Relaxed structures from a DFT study of SiCl3CH2CHCH2 adsorbed on Ni/Si-terminated NiSi(111)

They can include metastable forms and reference structures, such as a clean host or a free molecule. Learned potentials proposed many of the starting structures, and made any amorphous part.

A slab (C3Cl3H5Ni42Si49), relaxed in rev-vdW-DF2 with the first 51 atoms held:
102
Lattice="12.2077 0 0 -3.6401 9.4845 0 0 0 27.5" pbc="T T F"
Si 10.925 0.632 6
Si 5.643 3.794 6
Si 0.36 6.955 6
Ni 10.224 2.833 6.214
Ni 4.942 5.995 6.214
Ni -0.341 9.156 6.214
Si 5.426 0.475 6.349
Si 0.144 3.637 6.349
Si 7.069 6.798 6.349
Si 1.746 1.488 6.425
Si 8.671 4.65 6.425
Si 3.389 7.811 6.425
Ni 3.874 2.291 6.56
Ni -1.409 5.453 6.56
Ni 5.516 8.614 6.56
Si 8.455 1.331 6.774
Si 3.172 4.492 6.774
Si -2.11 7.654 6.774
Ni 6.365 2.25 7.511
Ni 1.083 5.412 7.511
Ni 8.008 8.573 7.511
Ni -0.119 1.743 7.78
Ni 6.806 4.905 7.78
Ni 1.523 8.066 7.78
Si 9.998 2.662 8.517
Si 4.716 5.824 8.517
Si -0.567 8.985 8.517
Ni 2.372 1.702 8.731
Ni 9.297 4.863 8.731
Ni 4.015 8.025 8.731
Si 6.102 0.357 8.942
Si 4.499 2.505 8.866
Si 0.82 3.518 8.942
Si -0.783 5.667 8.866
Si 7.745 6.68 8.942
Si 6.142 8.828 8.866
Ni 8.229 1.16 9.077
Ni 2.947 4.321 9.077
Ni -2.336 7.483 9.077
Si 0.603 0.2 9.291
Si 7.528 3.361 9.291
Si 2.246 6.522 9.291
Ni 10.721 1.119 10.028
Ni 5.438 4.28 10.028
Ni 0.156 7.441 10.028
Ni 4.236 0.612 10.296
Ni -1.046 3.773 10.296
Ni 5.879 6.934 10.296
Si 2.147 1.531 11.033
Si 9.072 4.692 11.033
Si 3.789 7.854 11.033
Ni 1.459 3.721 11.21
Ni 8.364 6.894 11.238
Ni 6.708 0.563 11.267
Si 8.855 1.327 11.418
Si 3.591 4.518 11.419
Si -1.711 7.677 11.402
Si 5.17 2.379 11.472
Si -0.097 5.527 11.465
Si 6.832 8.693 11.518
Ni 0.402 0.031 11.598
Ni 7.305 3.168 11.582
Ni 2.036 6.326 11.569
Si -0.317 2.236 11.768
Si 6.617 5.393 11.793
Si 1.326 8.542 11.768
Ni 9.748 3.124 12.529
Ni 4.499 6.31 12.56
Ni -0.82 9.453 12.595
Ni 3.276 2.617 12.836
Ni -1.987 5.728 12.81
Ni 4.937 8.935 12.882
Si 1.262 3.449 13.592
Si 8.255 6.641 13.645
Si 6.507 0.276 13.676
Ni 5.712 2.509 13.701
Ni 0.448 5.663 13.693
Ni 7.463 8.876 13.757
Ni -0.541 1.879 13.921
Si 7.852 3.188 13.937
Si 2.58 6.329 13.938
Si -1.074 7.493 13.93
Ni 1.143 8.148 13.93
Si 4.241 4.388 14.018
Ni 6.451 5.035 13.986
Si 9.494 1.231 14.052
Si 1.061 0.175 14.162
Si -1.094 4.059 14.224
Si 5.907 7.256 14.226
Si 4.11 0.948 14.265
C 1.8 0.678 15.939
C 3.332 0.768 16.011
H 1.389 1.694 16.063
H 0.122 9.347 16.471
H 3.656 1.622 16.631
H 8.647 9.114 16.791
H -2.033 8.235 16.968
C -2.48 9.245 16.993
Si 1.25 0.4 18.747
Cl 0.693 2.38 18.775
Cl 3.138 0.254 19.543
Cl 8.534 8.817 19.939

A slab (C3Cl3H5Ni42Si49), relaxed in rev-vdW-DF2 with the first 51 atoms held:
102
Lattice="12.2077 0 0 -3.6401 9.4845 0 0 0 27.5" pbc="T T F"
Si 10.925 0.632 6
Si 5.643 3.794 6
Si 0.36 6.955 6
Ni 10.224 2.833 6.214
Ni 4.942 5.995 6.214
Ni -0.341 9.156 6.214
Si 5.426 0.475 6.349
Si 0.144 3.637 6.349
Si 7.069 6.798 6.349
Si 1.746 1.488 6.425
Si 8.671 4.65 6.425
Si 3.389 7.811 6.425
Ni 3.874 2.291 6.56
Ni -1.409 5.453 6.56
Ni 5.516 8.614 6.56
Si 8.455 1.331 6.774
Si 3.172 4.492 6.774
Si -2.11 7.654 6.774
Ni 6.365 2.25 7.511
Ni 1.083 5.412 7.511
Ni 8.008 8.573 7.511
Ni -0.119 1.743 7.78
Ni 6.806 4.905 7.78
Ni 1.523 8.066 7.78
Si 9.998 2.662 8.517
Si 4.716 5.824 8.517
Si -0.567 8.985 8.517
Ni 2.372 1.702 8.731
Ni 9.297 4.863 8.731
Ni 4.015 8.025 8.731
Si 6.102 0.357 8.942
Si 4.499 2.505 8.866
Si 0.82 3.518 8.942
Si -0.783 5.667 8.866
Si 7.745 6.68 8.942
Si 6.142 8.828 8.866
Ni 8.229 1.16 9.077
Ni 2.947 4.321 9.077
Ni -2.336 7.483 9.077
Si 0.603 0.2 9.291
Si 7.528 3.361 9.291
Si 2.246 6.522 9.291
Ni 10.721 1.119 10.028
Ni 5.438 4.28 10.028
Ni 0.156 7.441 10.028
Ni 4.236 0.612 10.296
Ni -1.046 3.773 10.296
Ni 5.879 6.934 10.296
Si 2.147 1.531 11.033
Si 9.072 4.692 11.033
Si 3.789 7.854 11.033
Ni 1.45 3.719 11.239
Ni 8.366 6.895 11.234
Ni 6.708 0.565 11.262
Si 8.855 1.327 11.417
Si 3.59 4.511 11.422
Si -0.097 5.535 11.45
Si -1.714 7.687 11.393
Si 5.174 2.377 11.471
Si 6.829 8.69 11.523
Ni 0.4 0.028 11.593
Ni 7.307 3.17 11.584
Ni 2.042 6.328 11.571
Si -0.333 2.234 11.773
Si 6.626 5.397 11.791
Si 1.33 8.543 11.765
Ni 9.748 3.125 12.53
Ni 4.51 6.306 12.554
Ni -0.839 9.45 12.63
Ni 3.284 2.594 12.838
Ni -1.984 5.724 12.809
Ni 4.935 8.934 12.88
Si 1.26 3.381 13.625
Si 8.268 6.672 13.649
Si 6.513 0.271 13.676
Ni 5.713 2.499 13.697
Ni 0.498 5.625 13.659
Ni 7.467 8.895 13.758
Ni -0.579 1.913 13.94
Si 7.848 3.19 13.944
Si 2.612 6.338 13.94
Si -0.992 7.442 13.869
Ni 1.161 8.138 13.936
Si 9.471 1.237 14.045
Si 4.256 4.378 14.002
Ni 6.461 5.041 13.98
Si 1.037 0.335 14.144
Si -1.096 4.087 14.223
Si 5.915 7.261 14.229
Si 4.13 0.921 14.299
C 1.843 0.388 15.917
C 3.262 0.983 16.037
H 3.166 2.07 16.212
H -1.793 8.822 16.259
H 1.141 0.933 16.571
Cl 7.277 0.297 17.012
H 0.588 8.761 17.008
C 4.005 0.338 17.224
Cl 5.612 3.139 17.554
Si 5.584 1.109 17.863
H 3.334 0.336 18.103
Cl 5.72 0.758 19.884

A slab (C3Cl3H5Ni42Si49), relaxed in rev-vdW-DF2 with the first 51 atoms held:
102
Lattice="12.2077 0 0 -3.6401 9.4845 0 0 0 27.5" pbc="T T F"
Si 10.925 0.632 6
Si 5.643 3.794 6
Si 0.36 6.955 6
Ni 10.224 2.833 6.214
Ni 4.942 5.995 6.214
Ni -0.341 9.156 6.214
Si 5.426 0.475 6.349
Si 0.144 3.637 6.349
Si 7.069 6.798 6.349
Si 1.746 1.488 6.425
Si 8.671 4.65 6.425
Si 3.389 7.811 6.425
Ni 3.874 2.291 6.56
Ni -1.409 5.453 6.56
Ni 5.516 8.614 6.56
Si 8.455 1.331 6.774
Si 3.172 4.492 6.774
Si -2.11 7.654 6.774
Ni 6.365 2.25 7.511
Ni 1.083 5.412 7.511
Ni 8.008 8.573 7.511
Ni -0.119 1.743 7.78
Ni 6.806 4.905 7.78
Ni 1.523 8.066 7.78
Si 9.998 2.662 8.517
Si 4.716 5.824 8.517
Si -0.567 8.985 8.517
Ni 2.372 1.702 8.731
Ni 9.297 4.863 8.731
Ni 4.015 8.025 8.731
Si 6.102 0.357 8.942
Si 4.499 2.505 8.866
Si 0.82 3.518 8.942
Si -0.783 5.667 8.866
Si 7.745 6.68 8.942
Si 6.142 8.828 8.866
Ni 8.229 1.16 9.077
Ni 2.947 4.321 9.077
Ni -2.336 7.483 9.077
Si 0.603 0.2 9.291
Si 7.528 3.361 9.291
Si 2.246 6.522 9.291
Ni 10.721 1.119 10.028
Ni 5.438 4.28 10.028
Ni 0.156 7.441 10.028
Ni 4.236 0.612 10.296
Ni -1.046 3.773 10.296
Ni 5.879 6.934 10.296
Si 2.147 1.531 11.033
Si 9.072 4.692 11.033
Si 3.789 7.854 11.033
Ni 1.459 3.721 11.209
Ni 8.365 6.895 11.238
Ni 6.708 0.563 11.267
Si 8.855 1.326 11.419
Si 3.59 4.519 11.416
Si -1.711 7.676 11.401
Si 5.17 2.379 11.469
Si -0.096 5.527 11.465
Si 6.833 8.693 11.519
Ni 0.403 0.033 11.599
Ni 7.306 3.168 11.582
Ni 2.035 6.328 11.57
Si -0.316 2.237 11.769
Si 6.617 5.393 11.792
Si 1.324 8.543 11.769
Ni 9.749 3.123 12.527
Ni 4.5 6.31 12.558
Ni -0.825 9.45 12.598
Ni 3.278 2.618 12.834
Ni -1.986 5.726 12.81
Ni 4.939 8.934 12.882
Si 1.266 3.448 13.592
Si 8.255 6.638 13.644
Si 6.508 0.272 13.677
Ni 5.716 2.505 13.696
Ni 0.449 5.663 13.694
Ni 7.461 8.872 13.76
Ni -0.535 1.871 13.921
Si 7.855 3.184 13.937
Si 2.581 6.331 13.938
Si -1.076 7.491 13.932
Ni 1.142 8.148 13.931
Si 4.245 4.39 14.009
Ni 6.454 5.032 13.984
Si 9.498 1.23 14.05
Si 1.056 0.149 14.19
Si -1.09 4.053 14.22
Si 5.906 7.251 14.225
Si 4.108 0.947 14.256
C 1.806 0.671 15.922
C 3.334 0.811 16.032
H 1.323 1.631 16.159
H 0.114 9.358 16.437
H 3.42 2.944 16.531
H -2.226 9.418 16.645
C 3.792 1.977 16.923
H 4.895 2.054 16.931
Si 3.27 1.88 18.718
Cl 1.313 2.45 18.99
Cl -0.155 9.441 19.408
Cl 4.451 3.127 19.84

A slab (C3Cl3H5Ni42Si49), relaxed in rev-vdW-DF2 with the first 51 atoms held:
102
Lattice="12.2077 0 0 -3.6401 9.4845 0 0 0 27.5" pbc="T T F"
Si 10.925 0.632 6
Si 5.643 3.794 6
Si 0.36 6.955 6
Ni 10.224 2.833 6.214
Ni 4.942 5.995 6.214
Ni -0.341 9.156 6.214
Si 5.426 0.475 6.349
Si 0.144 3.637 6.349
Si 7.069 6.798 6.349
Si 1.746 1.488 6.425
Si 8.671 4.65 6.425
Si 3.389 7.811 6.425
Ni 3.874 2.291 6.56
Ni -1.409 5.453 6.56
Ni 5.516 8.614 6.56
Si 8.455 1.331 6.774
Si 3.172 4.492 6.774
Si -2.11 7.654 6.774
Ni 6.365 2.25 7.511
Ni 1.083 5.412 7.511
Ni 8.008 8.573 7.511
Ni -0.119 1.743 7.78
Ni 6.806 4.905 7.78
Ni 1.523 8.066 7.78
Si 9.998 2.662 8.517
Si 4.716 5.824 8.517
Si -0.567 8.985 8.517
Ni 2.372 1.702 8.731
Ni 9.297 4.863 8.731
Ni 4.015 8.025 8.731
Si 6.102 0.357 8.942
Si 4.499 2.505 8.866
Si 0.82 3.518 8.942
Si -0.783 5.667 8.866
Si 7.745 6.68 8.942
Si 6.142 8.828 8.866
Ni 8.229 1.16 9.077
Ni 2.947 4.321 9.077
Ni -2.336 7.483 9.077
Si 0.603 0.2 9.291
Si 7.528 3.361 9.291
Si 2.246 6.522 9.291
Ni 10.721 1.119 10.028
Ni 5.438 4.28 10.028
Ni 0.156 7.441 10.028
Ni 4.236 0.612 10.296
Ni -1.046 3.773 10.296
Ni 5.879 6.934 10.296
Si 2.147 1.531 11.033
Si 9.072 4.692 11.033
Si 3.789 7.854 11.033
Ni 6.734 0.559 11.234
Ni 1.439 3.733 11.235
Ni 8.351 6.889 11.268
Si 8.873 1.357 11.417
Si 3.566 4.526 11.391
Si -1.709 7.652 11.418
Si 5.186 2.373 11.451
Si -0.097 5.529 11.522
Si 6.819 8.702 11.466
Ni 0.383 0.01 11.586
Ni 7.323 3.168 11.57
Ni 2.041 6.351 11.591
Si -0.301 2.235 11.793
Si 6.614 5.383 11.77
Si 1.311 8.556 11.772
Ni -0.817 9.448 12.534
Ni 9.791 3.148 12.558
Ni 4.442 6.289 12.627
Ni 3.299 2.561 12.809
Ni 4.926 8.928 12.819
Ni -1.99 5.775 12.882
Si 6.543 0.228 13.619
Ni 5.777 2.469 13.662
Si 1.346 3.512 13.652
Si 8.15 6.601 13.681
Ni 7.355 8.832 13.695
Ni 0.54 5.734 13.757
Si 0.924 0.037 13.946
Si 7.889 3.183 13.937
Si 4.291 4.282 13.863
Ni 6.442 4.989 13.943
Ni 1.068 8.237 13.939
Si 9.536 1.219 14.003
Ni -0.466 1.882 13.984
Si -1.09 7.561 14.048
Si 2.678 6.644 14.145
Si 4.186 0.926 14.229
Si -1.008 4.1 14.224
Si 5.76 7.267 14.286
C 3.497 6.672 15.949
C 4.868 7.362 15.981
H 3.646 5.595 16.154
H 4.748 8.442 16.178
H 5.509 6.957 16.782
H 2.299 8.298 16.798
H 1.512 6.717 16.853
C 2.489 7.222 16.968
Si 2.965 7.006 18.763
Cl 3.739 5.123 19.055
Cl 4.368 8.38 19.368
Cl 1.305 7.231 19.947

A slab (C3Cl3H5Ni42Si49), relaxed in rev-vdW-DF2 with the first 51 atoms held:
102
Lattice="12.2077 0 0 -3.6401 9.4845 0 0 0 27.5" pbc="T T F"
Si 10.925 0.632 6
Si 5.643 3.794 6
Si 0.36 6.955 6
Ni 10.224 2.833 6.214
Ni 4.942 5.995 6.214
Ni -0.341 9.156 6.214
Si 5.426 0.475 6.349
Si 0.144 3.637 6.349
Si 7.069 6.798 6.349
Si 1.746 1.488 6.425
Si 8.671 4.65 6.425
Si 3.389 7.811 6.425
Ni 3.874 2.291 6.56
Ni -1.409 5.453 6.56
Ni 5.516 8.614 6.56
Si 8.455 1.331 6.774
Si 3.172 4.492 6.774
Si -2.11 7.654 6.774
Ni 6.365 2.25 7.511
Ni 1.083 5.412 7.511
Ni 8.008 8.573 7.511
Ni -0.119 1.743 7.78
Ni 6.806 4.905 7.78
Ni 1.523 8.066 7.78
Si 9.998 2.662 8.517
Si 4.716 5.824 8.517
Si -0.567 8.985 8.517
Ni 2.372 1.702 8.731
Ni 9.297 4.863 8.731
Ni 4.015 8.025 8.731
Si 6.102 0.357 8.942
Si 4.499 2.505 8.866
Si 0.82 3.518 8.942
Si -0.783 5.667 8.866
Si 7.745 6.68 8.942
Si 6.142 8.828 8.866
Ni 8.229 1.16 9.077
Ni 2.947 4.321 9.077
Ni -2.336 7.483 9.077
Si 0.603 0.2 9.291
Si 7.528 3.361 9.291
Si 2.246 6.522 9.291
Ni 10.721 1.119 10.028
Ni 5.438 4.28 10.028
Ni 0.156 7.441 10.028
Ni 4.236 0.612 10.296
Ni -1.046 3.773 10.296
Ni 5.879 6.934 10.296
Si 2.147 1.531 11.033
Si 9.072 4.692 11.033
Si 3.789 7.854 11.033
Ni 6.723 0.572 11.238
Ni 8.384 6.883 11.21
Ni 1.425 3.724 11.268
Si 8.855 1.354 11.401
Si 3.572 4.487 11.419
Si -1.693 7.681 11.416
Si 5.19 2.369 11.519
Si -0.113 5.54 11.469
Si 6.829 8.689 11.465
Ni 0.392 0.005 11.57
Ni 7.328 3.194 11.599
Ni 2.023 6.33 11.582
Si -0.319 2.22 11.77
Si 6.609 5.399 11.769
Si 1.335 8.555 11.791
Ni 4.466 6.284 12.528
Ni 9.739 3.127 12.6
Ni -0.782 9.472 12.557
Ni -2.004 5.778 12.834
Ni 4.94 8.887 12.809
Ni 3.295 2.611 12.882
Si 6.614 0.318 13.644
Si 8.191 6.606 13.594
Si 1.224 3.434 13.678
Ni 0.433 5.667 13.696
Ni 7.376 8.823 13.693
Ni 5.818 2.55 13.759
Si 0.939 0.01 13.937
Si 9.492 1.166 13.931
Ni -0.502 1.826 13.933
Ni 6.388 5.034 13.921
Si 2.572 6.346 13.937
Si 4.214 4.391 14.049
Si -1.036 7.552 14.007
Ni 1.173 8.194 13.984
Si 4.264 0.928 14.226
Si 7.979 3.315 14.185
Si 5.836 7.216 14.22
Si -1.176 4.108 14.26
C 8.724 3.816 15.924
C 10.249 3.996 16.036
H 8.214 4.757 16.181
H 10.69 3.083 16.471
H -1.919 6.146 16.459
H 8.354 3.053 16.632
C -1.537 5.202 16.893
H -0.437 5.3 16.916
Si 10.117 5.174 18.681
Cl 8.148 5.73 18.893
Cl 10.344 3.287 19.462
Cl -0.948 6.489 19.765
